Relaxed surfaces of CuInSSe (Cc)

Miller indices refer to the conventional cell with roughly a = 8.0 Å, b = 8.0 Å, c = 7.0 Å, beta = 125.0°. A slab's termination, or an adsorbate's site, needn't be the most stable one. Unless it was free, the lattice is the bulk crystal's, which may come from another functional.

A (110) slab (6 Cu, 6 In, 6 S and 6 Se atoms), relaxed in r2SCAN with the first 10 atoms held:
24
Lattice="5.6612 0 0 -2.8266 6.3589 0 0 0 28.9407" pbc="T T F"
Se 2.842 3.24 11.629
Cu -1.388 5.14 12.241
S 0.15 0.609 12.723
Cu 1.257 2.508 13.344
S 0.013 4.356 13.866
In 1.439 6.295 14.576
Se 2.65 1.864 15.261
In -1.347 3.765 15.885
Se 2.843 5.757 16.7
Cu 1.439 1.298 17.312
S 2.795 4.442 7.392
Cu 4.273 3.034 7.986
Cu -1.868 6.008 8.582
S 0.118 1.761 8.832
In 1.559 3.795 9.408
Se -0.133 5.668 10.184
In 4.305 1.255 10.824
S 0.128 3.125 17.805
Cu 1.342 4.951 18.475
S 2.948 0.528 18.858
In 4.242 2.555 19.722
In 1.077 0.135 20.376
Se 2.565 4.355 20.486
Se 0.043 1.958 21.734

A (110) slab (6 Cu, 6 In, 6 S and 6 Se atoms), relaxed in r2SCAN with the first 10 atoms held:
24
Lattice="5.6612 0 0 -2.8266 6.3589 0 0 0 29.031" pbc="T T F"
Cu -1.57 6.35 11.719
S 0.012 1.839 12.241
In 1.438 3.778 12.951
Se -0.177 5.706 13.636
In 4.313 1.248 14.26
Se 2.842 3.24 15.074
Cu -1.388 5.14 15.687
S 0.15 0.609 16.169
Cu 1.257 2.508 16.79
S 0.013 4.356 17.312
S 2.869 5.631 7.257
Se -0.284 3.23 8.414
In 1.026 1.069 8.463
In 1.459 4.976 9.131
Se 2.947 0.705 10.085
Cu 4.358 2.7 10.553
S 2.963 4.445 11.1
In 1.458 6.257 18.021
Se 2.743 1.918 18.652
In -1.214 3.766 19.448
Se 2.97 5.852 20.126
Cu 1.123 1.808 20.313
Cu 1.395 4.447 20.966
S -0.127 3.093 21.557

A (11-1) slab (6 Cu, 6 In, 6 S and 6 Se atoms), relaxed in r2SCAN with the first 10 atoms held:
24
Lattice="5.6612 0 0 2.8337 6.362 0 0 0 29.0928" pbc="T T F"
Se 2.842 1.823 11.786
Cu 1.256 0.013 12.238
Se 5.483 4.458 12.882
Cu 4.272 2.482 13.67
S 5.673 0.713 14.026
In 7.147 5.109 14.775
S 2.984 3.201 15.418
In 1.438 1.318 16
Se 5.676 5.663 16.854
Cu 4.091 3.853 17.307
Se 2.917 0.543 7.482
Cu 1.385 2.047 8.148
Cu 4.573 5.446 8.891
S 5.556 3.325 9.009
In 4.186 1.248 9.601
S 2.936 5.762 10.358
In 7.103 3.833 10.942
Se 5.508 1.943 17.967
Cu 4.216 0.01 18.776
S 2.767 4.545 19.05
In 1.489 2.511 19.937
In 4.673 4.974 20.533
S 3.044 0.711 20.589
Se 5.718 3.199 21.942
